Relaxed crystal structures

AcScO3 (R-3c), relaxed in r2SCAN:
{"group": "R-3c", "cell": {"a": 5.844, "c": 14.058}, "sites": [["Ac", "6a", 0, 0, 0.25], ["Sc", "6b", 0, 0, 0], ["O", "18e", 0.5713, 0, 0.25]]}
